Relaxed surfaces of NbWO5Br (P21)

Miller indices refer to the conventional cell with roughly a = 3.9 Å, b = 3.8 Å, c = 17.9 Å, beta = 96.0°. A slab's termination, or an adsorbate's site, needn't be the most stable one. Unless it was free, the lattice is the bulk crystal's, which may come from another functional.

A (001) slab (2 Br, 2 Nb, 10 O and 2 W atoms), relaxed in r2SCAN:
16
Lattice="3.8281 0 0 0 3.9393 0 0 0 29.7954" pbc="T T F"
Br 2.853 3.895 7.391
O 0.839 0.078 9.821
W 2.61 0.272 9.812
O 2.722 2.019 9.81
O 2.836 3.912 11.67
O 2.882 1.911 13.575
Nb 2.875 3.693 13.556
O 0.961 3.919 14.068
O 2.875 0.02 15.728
Nb 0.961 0.246 16.24
O 0.968 2.028 16.22
O 0.922 0.027 18.126
O 0.808 1.92 19.985
W 0.695 3.667 19.983
O 2.753 3.862 19.975
Br 0.939 0.045 22.404

A (001) slab (4 Br, 4 Nb, 20 O and 4 W atoms), relaxed in r2SCAN with the first 18 atoms held:
32
Lattice="3.8281 0 0 0 3.9393 0 0 0 47.7606" pbc="T T F"
O 0.962 3.919 14.067
O 2.876 0.02 15.728
Nb 0.962 0.246 16.24
O 0.968 2.028 16.221
O 0.922 0.027 18.126
O 0.806 1.92 19.986
W 0.694 3.666 19.983
O 2.753 3.861 19.975
Br 0.94 0.045 22.405
Br 2.854 2.025 25.355
O 2.72 0.151 27.774
O 0.838 2.149 27.785
W 2.608 2.343 27.778
O 2.836 2.043 29.635
O 2.882 0.042 31.54
Nb 2.876 1.824 31.521
O 0.962 2.05 32.032
O 2.876 2.091 33.693
Br 2.853 3.895 7.391
O 0.839 0.078 9.821
W 2.61 0.272 9.812
O 2.722 2.019 9.81
O 2.836 3.912 11.67
O 2.882 1.911 13.575
Nb 2.875 3.693 13.556
O 0.968 0.16 34.185
Nb 0.961 2.317 34.205
O 0.922 2.097 36.091
W 0.695 1.798 37.948
O 2.753 1.993 37.94
O 0.808 0.052 37.95
Br 0.939 2.115 40.369
